Relaxed structures: Pmc21 InGaN2(110) [wurtzite (10-10)] on P212121 BaGeO3(001)

2 cells of InGaN2(110) on 3 of BaGeO3(001), with [001] along [010]; the film is strained by +4.6% and +2.3% in the plane and −2.2% along its normal. The learned potential PET-MAD placed the film on the substrate, for up to three pairs of terminations. DFT then relaxed up to 6 Å on each side of the interface, with the rest of the substrate held and the rest of the film rigid, and the same atoms of each slab alone.

The interface (18 Ba, 32 Ga, 18 Ge, 32 In, 64 N and 54 O atoms), relaxed in r2SCAN+rVV10:
218
Lattice="0 5.7 0 -13.7812 0 0 0 0 53.76" pbc="T T F"
O -12.703 5.239 6.999
O -8.109 5.239 6.999
O -3.515 5.239 6.999
Ba -10.478 1.008 7.402
Ba -5.884 1.008 7.402
Ba -1.291 1.008 7.402
O -12.706 2.298 7.93
O -8.113 2.298 7.93
O -3.519 2.298 7.93
Ge -12.997 3.985 8.113
Ge -8.403 3.985 8.113
Ge -3.809 3.985 8.113
O -10.2 4.011 8.452
O -5.606 4.011 8.452
O -1.013 4.011 8.452
O -12.5 4.425 9.814
O -7.906 4.425 9.814
O -3.312 4.425 9.814
Ge -10.722 4.561 10.081
Ge -6.128 4.561 10.081
Ge -1.535 4.561 10.081
O -10.428 0.567 10.166
O -5.834 0.567 10.166
O -1.24 0.567 10.166
Ba -12.784 1.796 10.886
Ba -8.19 1.796 10.886
Ba -3.597 1.796 10.886
O -10.376 3.496 11.386
O -5.782 3.496 11.386
O -1.189 3.496 11.386
O -12.611 0.644 13.26
O -8.018 0.644 13.26
O -3.424 0.644 13.26
Ba -10.227 4.665 13.736
Ba -5.634 4.665 13.736
Ba -1.04 4.665 13.736
O -12.585 3.449 14.391
O -7.992 3.449 14.391
O -3.398 3.449 14.391
Ge -12.293 1.754 14.54
Ge -7.7 1.754 14.54
Ge -3.106 1.754 14.54
O -10.509 1.648 14.857
O -5.915 1.648 14.857
O -1.322 1.648 14.857
O -12.806 1.202 16.182
O -8.212 1.202 16.182
O -3.618 1.202 16.182
Ge -9.997 1.097 16.499
Ge -5.403 1.097 16.499
Ge -0.809 1.097 16.499
O -10.289 5.101 16.648
O -5.695 5.101 16.648
O -1.101 5.101 16.648
Ba -12.524 3.885 17.302
Ba -7.93 3.885 17.302
Ba -3.337 3.885 17.302
O -10.315 2.206 17.779
O -5.721 2.206 17.779
O -1.127 2.206 17.779
O -12.674 4.972 19.681
O -8.13 4.954 19.705
O -3.524 4.958 19.754
Ba -10.464 0.964 20.104
Ba -5.888 0.964 20.139
Ba -1.29 0.959 20.096
O -12.723 2.166 20.795
O -8.105 2.162 20.809
O -3.521 2.151 20.817
Ge -12.999 3.856 20.946
Ge -8.443 3.836 20.974
Ge -3.811 3.834 21.022
O -10.217 3.86 21.335
O -0.999 3.955 21.267
O -5.587 3.89 21.378
O -12.496 4.421 22.59
O -7.955 4.443 22.605
O -3.247 4.309 22.69
O -10.452 0.58 22.807
O -5.83 0.555 22.927
O -1.277 0.589 22.853
Ge -10.726 4.588 22.895
Ge -6.186 4.573 22.919
Ge -1.466 4.578 22.885
Ba -12.805 1.642 23.653
Ba -3.594 1.635 23.685
Ba -8.293 1.637 23.824
O -0.928 3.571 24.184
O -5.975 3.527 24.287
O -10.435 3.578 24.281
N -10.199 0.447 26.086
N -3.345 0.437 26.147
N -0.105 0.708 26.145
Ga -10.339 4.234 26.129
In -6.867 4.241 26.147
In -0.145 4.279 26.104
N -7.057 0.655 26.177
Ga -3.46 4.317 26.553
N -8.723 3.275 26.811
Ga -8.706 1.233 27.041
In -11.966 1.277 26.985
In -5.174 1.286 26.986
Ga -1.76 1.276 26.99
N -1.893 3.298 26.961
N -12.021 3.524 26.962
N -5.088 3.498 27.139
N -8.742 0.661 28.943
N -1.842 0.672 28.921
Ga -12.032 4.138 28.888
In -8.674 4.133 28.856
N -11.933 0.429 28.986
N -5.05 0.433 28.997
Ga -5.163 4.139 29.015
In -1.744 4.148 28.986
N -10.464 3.285 29.738
In -13.729 1.276 29.827
Ga -10.389 1.274 29.847
In -6.857 1.278 29.838
Ga -3.493 1.277 29.842
N -3.566 3.283 29.787
N -13.666 3.506 29.868
N -6.825 3.51 29.873
N -10.434 0.666 31.726
N -3.543 0.666 31.726
In -10.373 4.135 31.744
In -3.483 4.135 31.744
N -13.655 0.435 31.819
N -6.764 0.435 31.819
Ga -13.739 4.134 31.758
Ga -6.848 4.134 31.758
N -12.17 3.282 32.607
N -5.279 3.282 32.607
Ga -12.086 1.275 32.671
In -8.563 1.292 32.682
Ga -5.195 1.275 32.671
In -1.673 1.292 32.682
N -8.507 3.52 32.704
N -1.616 3.52 32.704
N -12.129 0.666 34.562
N -5.239 0.666 34.562
In -12.069 4.135 34.58
Ga -8.544 4.134 34.593
In -5.178 4.135 34.58
Ga -1.653 4.134 34.593
N -8.46 0.435 34.655
N -1.569 0.435 34.655
N -6.975 3.282 35.443
N -0.084 3.282 35.443
In -10.259 1.292 35.518
Ga -6.891 1.275 35.507
In -3.368 1.292 35.518
Ga 0 1.275 35.507
N -10.202 3.52 35.54
N -3.312 3.52 35.54
N -6.934 0.666 37.398
N -0.044 0.666 37.398
In -13.764 4.135 37.416
Ga -10.239 4.134 37.429
In -6.874 4.135 37.416
Ga -3.349 4.134 37.429
N -10.155 0.435 37.491
N -3.265 0.435 37.491
Ga -8.586 1.275 38.343
Ga -1.696 1.275 38.343
N -8.67 3.282 38.279
N -1.78 3.282 38.279
In -11.954 1.292 38.354
In -5.064 1.292 38.354
N -11.898 3.52 38.376
N -5.007 3.52 38.376
N -8.63 0.666 40.234
N -1.739 0.666 40.234
N -11.851 0.435 40.327
N -4.96 0.435 40.327
Ga -11.935 4.134 40.265
In -8.569 4.135 40.252
Ga -5.044 4.134 40.265
In -1.679 4.135 40.252
N -10.366 3.282 41.114
N -3.475 3.282 41.114
In -13.65 1.292 41.19
Ga -10.282 1.275 41.178
In -6.759 1.292 41.19
Ga -3.391 1.275 41.178
N -13.593 3.52 41.212
N -6.703 3.52 41.212
N -10.34 0.648 43.072
N -3.449 0.648 43.072
Ga -13.639 4.107 43.101
In -10.286 4.109 43.118
Ga -6.749 4.107 43.101
In -3.395 4.109 43.118
N -13.563 0.425 43.171
N -6.673 0.425 43.171
Ga -11.99 1.293 43.957
In -8.477 1.295 43.969
Ga -5.099 1.293 43.957
In -1.586 1.295 43.969
N -12.087 3.273 43.96
N -5.197 3.273 43.96
N -8.397 3.513 44.01
N -1.506 3.513 44.01
N -12.041 0.603 45.898
N -5.15 0.603 45.898
N -8.378 0.387 46.05
N -1.488 0.387 46.05
In -12.021 4.086 46.028
Ga -8.446 4.061 45.981
In -5.131 4.086 46.028
Ga -1.555 4.061 45.981
Ga -13.695 1.404 46.478
Ga -6.804 1.404 46.478
In -10.178 1.405 46.639
In -3.287 1.405 46.639
N -10.114 3.458 46.69
N -3.224 3.458 46.69
N -6.915 3.209 46.751
N -0.024 3.209 46.751

The strained slab of Pmc21 InGaN2(110) [wurtzite (10-10)] alone (32 Ga, 32 In and 64 N atoms), relaxed in r2SCAN+rVV10:
128
Lattice="0 5.7 0 -13.7812 0 0 0 0 33.6" pbc="T T F"
N -10.223 0.38 6.521
N -3.332 0.38 6.522
N -7.021 0.625 6.593
N -0.13 0.625 6.593
In -6.961 4.273 6.623
In -0.07 4.273 6.623
Ga -10.336 4.275 6.803
Ga -3.445 4.275 6.803
In -12.003 1.258 7.241
In -5.112 1.258 7.241
N -8.755 3.255 7.222
N -1.865 3.255 7.222
Ga -8.691 1.231 7.288
Ga -1.8 1.231 7.288
N -11.994 3.47 7.374
N -5.104 3.47 7.374
N -11.941 0.433 9.312
N -5.05 0.433 9.312
N -8.744 0.673 9.266
N -1.854 0.673 9.266
Ga -12.045 4.154 9.308
In -8.663 4.158 9.295
Ga -5.155 4.153 9.308
In -1.772 4.158 9.295
In -13.741 1.27 10.147
In -6.85 1.27 10.146
N -10.469 3.284 10.092
N -3.578 3.284 10.092
Ga -10.393 1.268 10.166
Ga -3.503 1.268 10.166
N -13.693 3.508 10.2
N -6.803 3.508 10.2
N -10.442 0.676 12.058
N -3.551 0.676 12.058
Ga -13.747 4.143 12.089
In -10.382 4.144 12.076
Ga -6.856 4.143 12.089
In -3.491 4.144 12.076
N -13.663 0.445 12.151
N -6.773 0.445 12.151
N -12.178 3.292 12.939
N -5.287 3.292 12.939
Ga -12.094 1.284 13.003
In -8.572 1.301 13.014
Ga -5.204 1.284 13.003
In -1.681 1.301 13.014
N -8.515 3.529 13.036
N -1.625 3.529 13.036
N -12.137 0.676 14.894
N -5.247 0.676 14.894
In -12.077 4.144 14.912
Ga -8.552 4.143 14.925
In -5.186 4.144 14.912
Ga -1.661 4.143 14.925
N -8.468 0.445 14.987
N -1.577 0.445 14.987
In -10.267 1.301 15.85
Ga -6.899 1.284 15.838
In -3.376 1.301 15.85
Ga -0.008 1.284 15.838
N -6.983 3.292 15.774
N -0.092 3.292 15.774
N -10.21 3.529 15.871
N -3.32 3.529 15.871
N -6.942 0.676 17.73
N -0.052 0.676 17.73
In -13.773 4.144 17.748
In -6.882 4.144 17.748
N -10.164 0.445 17.823
N -3.273 0.445 17.823
Ga -10.247 4.143 17.761
Ga -3.357 4.143 17.761
N -8.678 3.292 18.61
N -1.788 3.292 18.61
In -11.963 1.301 18.686
Ga -8.595 1.284 18.674
In -5.072 1.301 18.686
Ga -1.704 1.284 18.674
N -11.906 3.529 18.707
N -5.015 3.529 18.707
N -8.638 0.676 20.565
N -1.747 0.676 20.565
Ga -11.943 4.143 20.597
In -8.577 4.144 20.584
Ga -5.052 4.143 20.597
In -1.687 4.144 20.584
N -11.859 0.445 20.659
N -4.968 0.445 20.659
N -10.374 3.292 21.446
N -3.483 3.292 21.446
In -13.658 1.301 21.522
Ga -10.29 1.284 21.51
In -6.767 1.301 21.522
Ga -3.399 1.284 21.51
N -13.601 3.529 21.543
N -6.711 3.529 21.543
N -10.348 0.658 23.404
N -3.458 0.658 23.404
Ga -13.648 4.116 23.433
In -10.294 4.119 23.45
Ga -6.757 4.116 23.433
In -3.403 4.119 23.45
N -13.572 0.434 23.503
N -6.681 0.434 23.503
Ga -11.998 1.302 24.288
In -8.485 1.305 24.301
Ga -5.108 1.302 24.288
In -1.594 1.305 24.301
N -12.095 3.283 24.291
N -5.205 3.283 24.291
N -8.405 3.523 24.342
N -1.514 3.523 24.342
N -12.049 0.613 26.229
N -5.158 0.613 26.229
Ga -8.454 4.07 26.313
Ga -1.563 4.07 26.313
N -8.386 0.396 26.382
N -1.496 0.396 26.382
In -12.03 4.095 26.359
In -5.139 4.095 26.359
Ga -13.703 1.414 26.81
Ga -6.812 1.414 26.81
In -10.186 1.415 26.971
In -3.295 1.415 26.971
N -10.123 3.467 27.021
N -3.232 3.467 27.021
N -6.923 3.219 27.083
N -0.032 3.219 27.083
